Relaxed point defects in K2SrNb6Cl18 (R-3)

Each is one defect in a periodic cell, named by the atoms that it adds and removes. Nearby atoms may have rearranged, and its site needn't be the most stable one. Unless it was free, the lattice is the bulk crystal's, which may come from another functional.

Nb in place of one Cl atom (Cl53K6Nb19Sr3, charge +2), loosely relaxed in r2SCAN:
81
Lattice="-4.6981 2.7124 8.7086 -9.3962 5.4249 -8.7086 -14.0943 -8.1373 0" pbc="T T T"
Sr -9.584 5.343 -8.325
Cl -21.937 -0.882 -7.053
Cl -15.375 1.205 -7.115
Cl -12.17 2.498 -7.134
K -18.572 0.002 -7.023
Nb -13.495 1.175 -5.492
Nb -15.811 2.995 -5.442
Nb -13.089 4.07 -5.443
Cl -23.994 -0.802 -4.361
Cl -21.298 -3.322 -4.328
Cl -18.065 -2.115 -4.345
Cl -14.615 -0.684 -4.306
Cl -20.857 0.572 -4.288
Cl -11.397 0.587 -4.334
Cl -7.783 1.398 -4.324
Cl -10.886 4.003 -4.305
Cl -17.34 1.475 -4.24
Nb -19.204 -3.946 -3.168
Nb -5.604 1.271 -3.19
Nb -15.152 1.402 -3.09
Nb -12.411 2.469 -3.102
Nb -14.718 4.283 -3.037
Cl -11.172 -1.992 -1.685
Cl -17.284 -4.046 -1.565
Cl -20.035 -1.997 -1.642
Cl -6.908 -0.41 -1.642
Cl -16.458 -0.322 -1.625
Cl -3.767 0.728 -1.599
Cl -10.246 2.151 -1.637
Cl -22.949 0.746 -1.522
Cl -19.868 2.252 -1.55
Cl -6.452 2.903 -1.522
K -8.971 5.03 -1.493
Cl -15.507 6.269 -1.489
Cl -13.358 0.869 -1.449
Cl -16.055 2.996 -1.4
Cl -12.814 4.261 -1.429
K -14.264 -2.323 -1.13
Sr -9.424 -0.139 -0.057
Sr -18.784 0.071 -0.026
K -4.842 2.606 1.252
Cl -15.239 -4.326 1.364
Cl -21.437 -3.092 1.427
Cl -17.917 -2.311 1.494
Cl -24.125 -0.924 1.514
Cl -14.831 -0.804 1.482
Cl -7.931 1.802 1.511
K -14.096 2.67 1.483
Cl -10.574 3.831 1.481
Cl -12.115 -3.006 1.581
Cl -5.485 -0.822 1.633
Cl -21.102 0.277 1.63
Cl -11.765 0.31 1.685
Cl -17.34 1.95 1.656
Cl -13.12 5.865 1.71
Cl -8.568 -2.21 1.766
Cl -2.521 0.487 1.767
Nb -15.864 -2.507 2.977
Nb -13.49 -4.328 3.139
Nb -22.308 -1.483 3.105
Nb -8.688 3.742 3.072
Nb -13.101 -1.385 3.172
Nb -10.95 5.605 3.164
Cl -17.267 -4.416 3.989
Cl -16.789 -0.398 4.038
Cl -6.59 3.12 4.219
Cl -20.015 -1.576 4.298
Cl -9.824 1.923 4.281
Cl -11.012 -1.461 4.442
Cl -13.676 0.694 4.369
Cl -7.42 -0.546 4.504
Cl -4.196 0.709 4.518
Nb -17.464 -2.369 5.296
Nb -15.223 -4.114 5.444
Nb -21.662 -3.113 5.437
Nb -14.889 -1.129 5.541
Nb -12.548 -2.983 5.596
Cl -19.282 -3.453 6.849
Cl -13.067 -1.2 7.242
Cl -16.057 -2.613 7.297
K -9.401 -0.087 7.363

Nb in place of one Cl atom (Cl53K6Nb19Sr3, charge +4), loosely relaxed in r2SCAN:
81
Lattice="-4.6981 2.7124 8.7086 -9.3962 5.4249 -8.7086 -14.0943 -8.1373 0" pbc="T T T"
K -18.446 0.062 -7.292
Cl -15.23 1.23 -7.231
Cl -12.106 2.704 -7.186
Cl -23.103 -1.417 -6.07
Nb -13.382 1.264 -5.579
Nb -15.813 2.982 -5.573
Nb -13.156 4.189 -5.52
Cl -14.416 -0.628 -4.409
Cl -20.861 0.447 -4.364
Cl -11.267 0.845 -4.399
Cl -17.251 1.378 -4.394
Cl -18.185 -2.037 -4.264
Cl -7.861 1.47 -4.345
Cl -10.923 4.484 -4.316
Cl -21.402 -3.301 -4.207
Nb -17.037 -5.745 -3.151
Nb -5.724 1.327 -3.154
Nb -15.099 1.385 -3.187
Nb -12.403 2.633 -3.151
Nb -19.312 -3.863 -3.079
Nb -14.826 4.303 -3.127
Cl -25.413 -0.87 -2.194
Cl -14.857 -6.081 -1.694
Cl -10.907 -1.943 -1.7
Cl -16.284 -0.382 -1.685
Cl -7.017 -0.39 -1.699
Cl -19.649 2.2 -1.688
Cl -10.278 2.396 -1.684
Cl -13.272 0.96 -1.581
Cl -17.433 -3.971 -1.48
Cl -20.087 -1.93 -1.533
Cl -22.74 0.843 -1.526
Cl -3.927 0.79 -1.541
Cl -16.092 2.94 -1.542
Cl -6.605 2.947 -1.506
Cl -12.988 4.35 -1.461
K -14.02 -2.708 -1.444
K -23.1 -2.892 -1.217
Sr -9.435 -0.007 -0.101
Sr -18.635 0.084 0.034
Sr -0.354 -0.154 0.059
K -19.091 -5.182 1.253
Cl -15.275 -4.223 1.373
K -13.976 2.694 1.429
Cl -12.146 -3.175 1.524
Cl -21.49 -2.976 1.545
Cl -14.835 -0.919 1.52
Cl -5.515 -0.781 1.535
Cl -10.633 3.946 1.512
Cl -8.511 -2.234 1.608
Cl -24.191 -0.779 1.592
Cl -11.783 0.253 1.586
Cl -7.99 1.909 1.571
Cl -17.145 2.061 1.633
Cl -17.916 -2.246 1.652
Cl -21.065 0.341 1.699
Cl -13.177 6.006 1.686
Cl -2.645 0.834 1.764
Nb -15.801 -2.513 3.102
Nb -13.023 -1.451 3.103
Nb -8.765 3.83 3.124
Nb -13.591 -4.379 3.246
Nb -22.363 -1.355 3.188
Nb -11.045 5.712 3.19
Nb -15.757 -6.366 4.023
Cl -17.287 -4.293 4.182
Cl -10.884 -1.544 4.278
Cl -13.608 0.606 4.321
Cl -9.917 2.006 4.287
Cl -6.697 3.231 4.296
Cl -20.221 -1.507 4.374
Cl -16.831 -0.691 4.352
Cl -7.499 -0.604 4.351
Cl -4.376 0.843 4.415
Nb -15.109 -4.134 5.484
Nb -12.363 -3.006 5.545
Nb -14.744 -1.185 5.548
Cl -6.403 0.802 7.045
Cl -12.867 -1.201 7.144
Cl -16.069 -2.531 7.215
K -9.534 -0.068 7.229

Nb in place of one Cl atom (Cl53K6Nb19Sr3, charge -2), relaxed in r2SCAN:
81
Lattice="-4.6981 2.7124 8.7086 -9.3962 5.4249 -8.7086 -14.0943 -8.1373 0" pbc="T T T"
Sr -9.559 5.311 -8.372
Cl -12.151 2.477 -7.158
Cl -22.017 -0.865 -7.073
K -18.843 -0.054 -7.123
Cl -15.35 1.145 -7.138
Nb -13.47 1.161 -5.506
Nb -15.804 2.933 -5.478
Nb -13.106 4.035 -5.474
Cl -18.124 -2.019 -4.355
Cl -21.381 -3.302 -4.341
Cl -23.992 -0.694 -4.252
Cl -14.552 -0.699 -4.291
Cl -20.875 0.58 -4.26
Cl -11.369 0.624 -4.321
Cl -17.319 1.4 -4.273
Cl -7.738 1.36 -4.303
Cl -10.917 4.037 -4.305
Nb -16.862 -5.614 -3.184
Nb -19.262 -3.88 -3.176
Nb -15.137 1.38 -3.098
Nb -5.555 1.42 -3.108
Nb -12.427 2.493 -3.097
Nb -14.77 4.252 -3.057
Cl -20.124 -1.867 -1.662
Cl -10.977 -1.787 -1.685
Cl -17.27 -3.813 -1.577
Cl -16.39 -0.361 -1.613
Cl -10.252 2.249 -1.607
K -23.113 -2.804 -1.46
Cl -6.861 -0.291 -1.506
Cl -23.329 0.94 -1.46
Cl -3.681 0.958 -1.467
Cl -20.007 2.192 -1.463
Cl -6.563 3.038 -1.487
Cl -15.655 6.214 -1.519
Cl -13.35 0.901 -1.425
Cl -16.097 2.953 -1.417
Cl -12.876 4.291 -1.438
K -14.002 -2.371 -1.171
Sr -9.366 -0.023 0.023
Sr -18.754 0.078 -0.033
K -4.8 2.701 1.048
Cl -15.191 -4.164 1.287
Cl -18 -2.272 1.429
Cl -21.372 -3.039 1.459
Cl -14.875 -0.79 1.542
Cl -12.091 -2.993 1.575
Cl -24.049 -0.915 1.556
Cl -5.486 -0.889 1.579
Cl -17.286 1.956 1.647
Cl -10.502 3.795 1.564
Cl -8.545 -2.25 1.719
Cl -11.719 0.329 1.691
Cl -21.023 0.383 1.667
Cl -7.796 1.847 1.696
K -13.977 2.588 1.668
Cl -13.094 5.839 1.67
Cl -2.513 0.443 1.75
Nb -16.02 -2.526 3.074
Nb -13.52 -4.239 3.192
Nb -22.164 -1.398 3.195
Nb -13.137 -1.387 3.218
Nb -8.62 3.906 3.189
Nb -10.894 5.619 3.219
Cl -17.24 -4.679 3.555
Cl -16.826 -0.414 4.132
Cl -19.863 -1.547 4.231
Cl -4.311 0.653 4.429
Cl -13.553 0.759 4.421
Cl -6.328 3.312 4.415
Cl -11.013 -1.481 4.522
Cl -7.464 -0.628 4.453
Cl -9.614 2.005 4.482
Nb -18.445 -3.359 5.192
Nb -15.614 -3.977 5.376
Nb -14.863 -1.098 5.433
Nb -12.709 -2.991 5.595
Cl -17.435 -5.342 6.652
Cl -16.793 -2.269 6.836
K -9.66 -0.131 7.216
Cl -13.211 -1.205 7.309

Nb in place of one Cl atom (Cl53K6Nb19Sr3, charge +1, atomic moments summing to 0.8 μB), loosely relaxed in r2SCAN:
81
Lattice="-4.6981 2.7124 8.7086 -9.3962 5.4249 -8.7086 -14.0943 -8.1373 0" pbc="T T T"
Sr -9.584 5.363 -8.341
K -18.624 -0.009 -7.054
Cl -15.376 1.198 -7.117
Cl -12.175 2.497 -7.143
Cl -21.94 -0.898 -7.047
Nb -13.492 1.171 -5.499
Nb -15.81 2.986 -5.445
Nb -13.09 4.066 -5.449
Cl -21.308 -3.323 -4.318
Cl -18.069 -2.113 -4.336
Cl -24.009 -0.795 -4.349
Cl -14.607 -0.687 -4.312
Cl -20.863 0.557 -4.283
Cl -11.394 0.586 -4.34
Cl -7.793 1.403 -4.33
Cl -10.887 4 -4.312
Cl -17.337 1.463 -4.244
Nb -19.207 -3.952 -3.164
Nb -5.611 1.277 -3.188
Nb -15.149 1.393 -3.093
Nb -12.409 2.465 -3.108
Nb -14.72 4.275 -3.041
Cl -11.123 -1.912 -1.67
Cl -17.292 -4.048 -1.553
Cl -20.041 -1.992 -1.636
Cl -6.921 -0.405 -1.632
Cl -16.434 -0.34 -1.627
Cl -3.781 0.727 -1.589
Cl -10.245 2.162 -1.641
Cl -22.967 0.75 -1.516
Cl -13.354 0.871 -1.454
Cl -19.865 2.244 -1.542
Cl -6.464 2.907 -1.511
K -8.961 5.055 -1.479
Cl -15.516 6.255 -1.489
Cl -16.053 2.985 -1.403
Cl -12.816 4.256 -1.434
K -14.201 -2.371 -1.145
Sr -9.423 -0.131 -0.044
Sr -18.773 0.066 -0.038
K -4.826 2.64 1.257
Cl -15.242 -4.324 1.354
Cl -21.426 -3.102 1.439
Cl -17.925 -2.298 1.472
Cl -24.097 -0.926 1.525
Cl -14.818 -0.815 1.469
Cl -7.92 1.798 1.523
K -14.059 2.641 1.527
Cl -10.573 3.831 1.485
Cl -12.114 -3.016 1.575
Cl -5.488 -0.826 1.63
Cl -21.068 0.292 1.648
Cl -17.335 1.961 1.64
Cl -11.753 0.31 1.682
Cl -13.109 5.881 1.692
Cl -8.558 -2.218 1.765
Cl -2.523 0.474 1.762
Nb -15.87 -2.503 2.979
Nb -13.501 -4.32 3.148
Nb -22.27 -1.477 3.118
Nb -8.691 3.746 3.087
Nb -13.099 -1.399 3.189
Nb -10.938 5.612 3.174
Cl -17.285 -4.432 3.954
Cl -16.794 -0.389 4.012
Cl -6.599 3.109 4.235
Cl -20.001 -1.579 4.324
Cl -9.837 1.921 4.286
Cl -10.98 -1.476 4.431
Cl -13.673 0.694 4.368
Cl -7.422 -0.555 4.5
Cl -4.201 0.7 4.514
Nb -17.471 -2.345 5.295
Nb -15.246 -4.088 5.447
Nb -21.659 -3.112 5.449
Nb -12.559 -2.975 5.583
Nb -14.937 -1.108 5.551
Cl -19.308 -3.472 6.861
Cl -13.071 -1.189 7.231
Cl -16.068 -2.589 7.302
K -9.462 -0.099 7.309

Nb in place of one Cl atom (Cl53K6Nb19Sr3, charge +3, atomic moments summing to 0.9 μB), loosely relaxed in r2SCAN:
81
Lattice="-4.6981 2.7124 8.7086 -9.3962 5.4249 -8.7086 -14.0943 -8.1373 0" pbc="T T T"
Sr -9.692 5.272 -8.666
K -18.413 0.029 -7.264
Cl -15.241 1.217 -7.237
Cl -12.12 2.662 -7.206
Cl -23.116 -1.389 -6.034
Nb -13.394 1.247 -5.576
Nb -15.81 2.972 -5.571
Nb -13.164 4.142 -5.533
Cl -14.439 -0.644 -4.409
Cl -20.864 0.462 -4.375
Cl -11.276 0.814 -4.399
Cl -17.264 1.381 -4.389
Cl -10.895 4.387 -4.365
Cl -18.172 -2.032 -4.267
Cl -7.871 1.478 -4.35
Cl -21.402 -3.291 -4.212
Nb -17.049 -5.745 -3.152
Nb -5.723 1.342 -3.161
Nb -15.1 1.386 -3.194
Nb -12.417 2.612 -3.162
Nb -19.309 -3.868 -3.089
Nb -14.813 4.287 -3.141
Cl -25.456 -0.801 -2.158
Cl -14.865 -6.073 -1.669
Cl -10.908 -1.928 -1.686
Cl -16.294 -0.376 -1.682
Cl -7.03 -0.384 -1.697
Cl -19.647 2.209 -1.693
Cl -10.288 2.383 -1.683
Cl -13.281 0.947 -1.576
Cl -17.435 -3.966 -1.471
K -14.058 -2.722 -1.465
Cl -20.093 -1.917 -1.538
Cl -22.728 0.845 -1.53
Cl -3.937 0.787 -1.532
Cl -16.083 2.943 -1.538
Cl -6.61 2.958 -1.501
Cl -12.967 4.35 -1.48
K -23.119 -2.882 -1.221
Sr -9.423 0.005 -0.091
Sr -18.642 0.08 0.024
K -19.076 -5.184 1.253
Cl -15.304 -4.223 1.416
Cl -12.156 -3.162 1.526
Cl -21.48 -2.985 1.537
Cl -14.831 -0.894 1.514
Cl -5.521 -0.8 1.522
K -13.954 2.719 1.458
Cl -10.628 3.942 1.506
Cl -8.518 -2.24 1.608
Cl -24.178 -0.772 1.584
Cl -11.783 0.256 1.586
Cl -7.978 1.902 1.577
Cl -17.15 2.043 1.629
Cl -17.907 -2.227 1.664
Cl -21.044 0.333 1.694
Cl -2.636 0.738 1.705
Cl -13.168 6.006 1.676
Nb -15.789 -2.476 3.12
Nb -13.032 -1.438 3.114
Nb -8.762 3.839 3.135
Nb -13.6 -4.354 3.247
Nb -22.36 -1.37 3.196
Nb -11.027 5.714 3.194
Nb -15.887 -6.511 4.021
Cl -17.26 -4.25 4.228
Cl -10.878 -1.527 4.276
Cl -7.492 -0.601 4.348
Cl -13.59 0.633 4.329
Cl -9.921 2.002 4.292
Cl -6.689 3.225 4.306
Cl -20.208 -1.511 4.385
Cl -16.825 -0.646 4.357
Cl -4.37 0.846 4.383
Nb -15.073 -4.073 5.493
Nb -12.37 -2.99 5.535
Nb -14.735 -1.163 5.549
Cl -6.374 0.797 7.044
Cl -16.079 -2.505 7.211
Cl -12.859 -1.191 7.158
K -9.532 -0.036 7.193

Cl in place of one K atom (Cl55K5Nb18Sr3, charge -2), relaxed in r2SCAN:
81
Lattice="-4.6981 2.7124 8.7086 -9.3962 5.4249 -8.7086 -14.0943 -8.1373 0" pbc="T T T"
Sr -9.409 5.417 -8.682
K -18.816 -0.152 -7.271
Cl -15.335 1.159 -7.218
Cl -12.132 2.427 -7.207
Cl -22.015 -0.837 -7.035
Nb -13.475 1.131 -5.565
Nb -15.767 2.947 -5.543
Nb -13.031 4.028 -5.527
Cl -18.249 -2.011 -4.396
Cl -14.611 -0.732 -4.396
Cl -11.393 0.534 -4.395
Cl -17.316 1.416 -4.365
Cl -21.466 -3.302 -4.337
Cl -24.012 -0.669 -4.314
Cl -20.805 0.579 -4.325
Cl -7.886 1.438 -4.334
Cl -10.906 3.967 -4.327
Nb -17.099 -5.672 -3.183
Nb -19.392 -3.835 -3.162
Nb -15.143 1.356 -3.181
Nb -5.715 1.404 -3.153
Nb -12.394 2.43 -3.153
Nb -14.704 4.25 -3.142
Cl -20.103 -1.857 -1.685
Cl -10.909 -1.861 -1.657
Cl -16.412 -0.383 -1.667
Cl -25.955 -0.184 -1.668
Cl -10.342 2.047 -1.679
Cl -14.951 -5.91 -1.65
Cl -6.986 -0.354 -1.612
Cl -19.702 2.266 -1.622
Cl -15.583 6.215 -1.609
Cl -17.505 -3.878 -1.514
K -14.136 -2.749 -1.495
Cl -13.382 0.812 -1.528
Cl -22.805 0.877 -1.528
Cl -3.929 0.871 -1.494
Cl -16.058 2.958 -1.508
Cl -6.633 3.019 -1.523
Cl -12.838 4.232 -1.533
Cl -9.465 5.446 -1.514
Sr -18.797 0.004 -0.033
Sr -9.379 -0.004 -0.003
K -18.89 -5.36 1.357
K -13.969 2.775 1.433
Cl -15.332 -4.265 1.51
Cl -21.53 -3.022 1.504
Cl -12.136 -3.011 1.521
Cl -24.208 -0.897 1.508
Cl -14.816 -0.854 1.493
Cl -5.428 -0.869 1.522
Cl -10.619 3.863 1.534
Cl -17.892 -2.213 1.61
Cl -11.759 0.339 1.645
Cl -21.149 0.351 1.612
Cl -17.292 1.891 1.602
Cl -8.523 -2.249 1.651
Cl -2.385 0.366 1.67
Cl -7.891 1.843 1.656
Cl -13.231 5.904 1.665
Nb -22.425 -1.404 3.126
Nb -8.762 3.846 3.146
Nb -13.495 -4.289 3.187
Nb -15.773 -2.447 3.151
Nb -13.049 -1.384 3.165
Nb -11.055 5.678 3.157
Cl -17.335 -3.946 4.319
Cl -20.246 -1.448 4.325
Cl -16.811 -0.527 4.319
Cl -13.59 0.726 4.344
Cl -6.661 3.266 4.344
Cl -10.894 -1.431 4.374
Cl -7.411 -0.591 4.38
Cl -4.201 0.683 4.381
Cl -9.875 1.997 4.377
Nb -14.739 -1.116 5.534
Nb -15.197 -4.033 5.564
Nb -12.456 -2.949 5.567
Cl -16.093 -2.363 7.189
Cl -12.893 -1.13 7.204
K -9.392 0.052 7.234

Cl in place of one K atom (Cl55K5Nb18Sr3, charge -1, atomic moments summing to 0.8 μB), relaxed in r2SCAN:
81
Lattice="-4.6981 2.7124 8.7086 -9.3962 5.4249 -8.7086 -14.0943 -8.1373 0" pbc="T T T"
Sr -9.403 5.417 -8.695
K -18.822 -0.045 -7.335
Cl -15.335 1.156 -7.214
Cl -12.136 2.431 -7.207
Cl -22.005 -0.842 -7.038
Nb -13.473 1.131 -5.565
Nb -15.772 2.946 -5.543
Nb -13.04 4.03 -5.531
Cl -18.248 -2.016 -4.397
Cl -14.604 -0.733 -4.397
Cl -11.39 0.539 -4.398
Cl -17.315 1.41 -4.368
Cl -21.471 -3.303 -4.34
Cl -24.013 -0.676 -4.332
Cl -20.805 0.583 -4.332
Cl -7.88 1.446 -4.328
Cl -10.902 3.966 -4.337
Nb -17.08 -5.663 -3.179
Nb -19.398 -3.813 -3.16
Nb -15.145 1.351 -3.182
Nb -12.399 2.428 -3.157
Nb -5.726 1.393 -3.145
Nb -14.714 4.25 -3.144
Cl -14.955 -5.897 -1.666
Cl -10.909 -1.863 -1.662
Cl -20.109 -1.848 -1.704
Cl -16.413 -0.397 -1.676
Cl -25.931 -0.218 -1.669
Cl -10.332 2.053 -1.69
Cl -6.977 -0.34 -1.618
Cl -19.706 2.259 -1.627
Cl -15.593 6.22 -1.613
Cl -17.509 -3.866 -1.542
K -14.064 -2.696 -1.452
Cl -13.38 0.811 -1.531
Cl -22.8 0.885 -1.527
Cl -3.921 0.879 -1.521
Cl -16.066 2.952 -1.512
Cl -6.62 3.024 -1.536
Cl -12.853 4.224 -1.524
Cl -9.363 5.392 -1.149
Sr -18.786 0.008 -0.033
Sr -9.391 -0.007 -0.004
K -18.8 -5.415 1.443
K -14.06 2.723 1.372
Cl -15.331 -4.267 1.503
Cl -21.575 -3.003 1.489
Cl -12.136 -3.005 1.518
Cl -24.217 -0.916 1.506
Cl -14.827 -0.858 1.492
Cl -5.436 -0.864 1.525
Cl -10.603 3.885 1.529
Cl -17.913 -2.232 1.609
Cl -8.521 -2.244 1.648
Cl -21.171 0.352 1.595
Cl -11.765 0.358 1.647
Cl -17.295 1.892 1.603
Cl -7.883 1.867 1.64
Cl -2.387 0.363 1.659
Cl -13.229 5.891 1.663
Nb -15.78 -2.455 3.148
Nb -22.424 -1.381 3.099
Nb -8.755 3.84 3.121
Nb -11.078 5.676 3.138
Nb -13.491 -4.286 3.177
Nb -13.055 -1.378 3.16
Cl -17.336 -3.96 4.321
Cl -20.265 -1.439 4.308
Cl -16.821 -0.541 4.318
Cl -13.604 0.726 4.341
Cl -6.676 3.274 4.343
Cl -10.9 -1.425 4.367
Cl -7.417 -0.592 4.378
Cl -4.204 0.684 4.383
Cl -9.866 2.016 4.369
Nb -14.745 -1.12 5.53
Nb -15.191 -4.034 5.558
Nb -12.454 -2.945 5.559
Cl -16.097 -2.375 7.184
Cl -12.894 -1.125 7.194
K -9.388 -0.034 7.287

Cl in place of one Sr atom (Cl55K6Nb18Sr2, charge -1), loosely relaxed in r2SCAN:
81
Lattice="-4.6981 2.7124 8.7086 -9.3962 5.4249 -8.7086 -14.0943 -8.1373 0" pbc="T T T"
K -18.914 -0.063 -7.382
Cl -15.25 1.041 -7.154
Cl -12.043 2.262 -7.052
Nb -15.718 2.871 -5.567
Nb -12.976 3.925 -5.483
Nb -13.445 1.032 -5.445
Cl -21.591 -3.314 -4.372
Cl -18.419 -1.953 -4.448
Cl -23.859 -0.691 -4.42
Cl -20.673 0.66 -4.37
Cl -17.298 1.406 -4.369
Cl -7.903 1.373 -4.258
Cl -14.627 -0.765 -4.242
Cl -11.409 0.478 -4.176
Cl -10.858 3.875 -4.234
Nb -17.092 -5.539 -3.183
Nb -19.479 -3.805 -3.202
Nb -14.718 4.245 -3.2
Nb -15.184 1.36 -3.108
Nb -5.718 1.434 -3.129
Nb -12.444 2.417 -3.049
Cl -15.016 -5.703 -1.755
Cl -25.688 -0.362 -1.762
Cl -20.352 -1.821 -1.683
Cl -17.611 -3.72 -1.574
Cl -10.867 -1.893 -1.599
Cl -16.487 -0.317 -1.598
Cl -19.614 2.291 -1.63
Cl -6.943 -0.312 -1.539
Cl -22.674 0.889 -1.543
Cl -3.928 1.033 -1.481
Cl -10.346 2.214 -1.506
Cl -16.114 3.056 -1.527
Cl -6.681 3.055 -1.5
Cl -12.939 4.292 -1.483
K -14.02 -2.794 -1.387
K -23.536 -2.592 -1.424
Cl -13.448 0.871 -1.395
Cl -1.669 -0.721 -0.048
Sr -18.863 0.015 0.022
Sr -9.361 -0.021 0.056
K -18.902 -5.193 1.361
Cl -15.247 -4.234 1.48
Cl -21.588 -2.967 1.461
Cl -12.048 -2.889 1.505
Cl -5.282 -0.984 1.492
Cl -24.353 -0.911 1.477
Cl -14.79 -0.82 1.521
Cl -12.524 -6.118 1.632
Cl -8.412 -2.31 1.581
Cl -17.872 -2.201 1.623
Cl -21.292 0.399 1.556
K -14.036 2.716 1.593
Cl -10.631 3.801 1.559
Cl -11.73 0.43 1.682
Cl -7.861 1.884 1.681
Cl -13.234 5.737 1.736
Cl -17.289 1.771 1.766
Cl -2.139 0.285 1.891
Nb -13.361 -4.255 3.113
Nb -22.536 -1.345 3.105
Nb -15.708 -2.462 3.153
Nb -13.007 -1.331 3.177
Nb -8.768 3.891 3.181
Nb -11.153 5.626 3.16
Cl -20.348 -1.304 4.234
Cl -7.379 -0.631 4.235
Cl -17.231 -4.023 4.3
Cl -4.137 0.638 4.315
Cl -6.627 3.431 4.308
Cl -10.835 -1.347 4.375
Cl -16.792 -0.599 4.375
Cl -13.591 0.744 4.393
Cl -9.805 2.029 4.443
Nb -15.082 -4.079 5.524
Nb -12.366 -2.915 5.534
Nb -14.695 -1.149 5.555
Cl -6.311 0.976 6.615
Cl -16.028 -2.468 7.169
Cl -12.833 -1.137 7.207
K -9.462 0.038 7.24

Cl in place of one Sr atom (Cl55K6Nb18Sr2, charge -3), relaxed in r2SCAN:
81
Lattice="-4.6981 2.7124 8.7086 -9.3962 5.4249 -8.7086 -14.0943 -8.1373 0" pbc="T T T"
K -18.722 -0.032 -7.408
Cl -15.332 1.107 -7.219
Cl -12.179 2.527 -7.134
Nb -13.483 1.162 -5.538
Nb -15.841 2.868 -5.535
Nb -13.175 4.117 -5.477
Cl -18.443 -1.987 -4.503
Cl -23.733 -0.682 -4.518
Cl -14.549 -0.778 -4.4
Cl -17.333 1.25 -4.414
Cl -21.598 -3.398 -4.346
Cl -11.384 0.631 -4.346
Cl -20.593 0.743 -4.345
Cl -11.021 4.074 -4.26
Cl -7.842 1.288 -4.167
Nb -17.031 -5.537 -3.2
Nb -19.451 -3.848 -3.217
Nb -15.183 1.279 -3.187
Nb -5.636 1.393 -3.092
Nb -12.522 2.478 -3.133
Nb -14.928 4.211 -3.092
Cl -14.946 -5.562 -1.867
Cl -25.517 -0.452 -1.889
Cl -20.335 -1.836 -1.707
Cl -16.447 -0.501 -1.686
Cl -15.909 5.981 -1.668
Cl -17.594 -3.734 -1.589
Cl -10.892 -1.886 -1.633
Cl -22.619 0.907 -1.567
Cl -10.346 2.238 -1.591
Cl -19.613 2.314 -1.609
Cl -6.908 -0.326 -1.489
Cl -13.4 0.793 -1.511
Cl -3.789 0.991 -1.488
Cl -16.173 2.779 -1.496
Cl -6.602 3.02 -1.462
K -9.445 5.393 -1.462
K -14.026 -2.702 -1.414
Cl -13.049 4.224 -1.446
Cl -14.101 -8.131 0.003
Sr -18.801 -0.011 -0.031
Sr -9.386 0.009 0.02
K -18.747 -5.391 1.447
Cl -15.136 -4.227 1.44
Cl -21.585 -3.021 1.449
K -14.163 2.702 1.409
Cl -12.013 -2.781 1.488
Cl -24.398 -0.993 1.477
Cl -14.785 -0.795 1.503
Cl -21.279 0.325 1.477
Cl -8.576 -2.312 1.602
Cl -17.838 -2.239 1.58
Cl -5.572 -0.906 1.56
Cl -17.296 1.887 1.622
Cl -10.593 3.733 1.577
Cl -12.274 -5.983 1.665
Cl -11.74 0.498 1.676
Cl -7.851 1.834 1.695
Cl -2.678 0.456 1.885
Cl -13.238 5.562 1.855
Nb -13.259 -4.212 3.086
Nb -15.665 -2.481 3.124
Nb -22.55 -1.394 3.079
Nb -13.003 -1.282 3.179
Nb -8.735 3.846 3.203
Nb -11.154 5.535 3.188
Cl -20.345 -1.29 4.154
Cl -17.168 -4.074 4.251
Cl -7.595 -0.744 4.341
Cl -16.802 -0.632 4.335
Cl -6.589 3.396 4.334
Cl -10.854 -1.251 4.407
Cl -13.638 0.776 4.39
Cl -4.456 0.683 4.514
Cl -9.743 1.985 4.49
Nb -15.016 -4.116 5.471
Nb -12.348 -2.868 5.528
Nb -14.705 -1.162 5.529
Cl -16.01 -2.524 7.127
Cl -12.857 -1.106 7.21
K -9.464 0.034 7.401
